Cu2MoTe4 (I-42m)

The starting structure is a guess, made by putting other elements into a structure that a learned potential had relaxed, and scaling its cell.

We optimised the atoms and lattice with plane-wave rev-vdW-DF2 in Quantum ESPRESSO, keeping the symmetry. We then ran G0W0@HSE06 (VASP) on the result. For comparison we relaxed it with rVV10+U (VASP; U = 7 eV on Cu d).

Computing times, on virtual CPUs of a shared Intel Xeon server
Method | k-points | One run
rev-vdW-DF2 (Quantum ESPRESSO) | 6×6×6 | 2.5 min on 8 CPUs
rVV10+U (VASP) | 6×6×6 | not given
r2SCAN+rVV10 (VASP) | 6×6×6 | not given
LMBJ (VASP) | 6×6×6 | not given
M05-2X (VASP) | 4×4×4 | not given
HSE06 (VASP) | 4×4×4 | not given
G0W0@HSE06 (VASP) | 2×2×2 | not given
evGW0@r2SCAN (VASP) | 2×2×2 | not given
PBEsol+DMFT (w2dynamics) | 6×6×6 | not given
One run is the wall time to compute the 7-atom cell from scratch, at fixed geometry with those k-points, plus any analysis of its bands, orbitals and charges, which differs between methods. DMFT's k-points and times are for primitive cells, which can have fewer atoms, and one run covers its bands and all the iterations of its loop.

The G0W0@HSE06 gap is rough, as its basis and k-mesh aren't fully converged. Spin-orbit coupling is left out of the properties listed below, though the crystal holds Te.

data_Cu2MoTe4
_symmetry_space_group_name_H-M 'I-42m'
_symmetry_Int_Tables_number 121
_cell_length_a 5.724
_cell_length_b 5.724
_cell_length_c 11.661
_cell_angle_alpha 90
_cell_angle_beta 90
_cell_angle_gamma 90
loop_
_atom_site_label
_atom_site_fract_x
_atom_site_fract_y
_atom_site_fract_z
Cu1 0 0.5 0
Mo1 0 0 0
Te1 0.248 0.248 0.3624

Band gap (eV): rev-vdW-DF2 gives 0.28, G0W0@HSE06 gives 0.97, rVV10+U gives 0.18
Formation energy (eV/atom): rev-vdW-DF2 gives −0.026
Volume per atom (Å³): rev-vdW-DF2 gives 27.29, rVV10+U gives 28.78
Bulk modulus (GPa): rev-vdW-DF2 gives 27
Shear modulus (GPa): rev-vdW-DF2 gives 18

The self-consistent evGW0@r2SCAN in the program VASP gives a band gap of 1.02 eV. M05-2X typically makes a semiconductor's gap 2.1 eV too wide. The hybrid M05-2X in the program VASP disagrees on the band gap, giving 2.77 eV. Dynamical mean-field theory (PBEsol+DMFT in w2dynamics; U = 3.2 eV and J = 0.53 eV on Mo d; a static U of 2 eV on Te p) describes the paramagnet at 600 K. Such results depend on U and J, and a gap is typically 0.6 eV off. The paramagnet is an insulator, whose states are 3% Mo d just below the gap and 49% just above. It has a gap of about 0.3 eV and no large unscreened d moment.

At 0 K, rev-vdW-DF2 finds no imaginary vibration at the zone centre.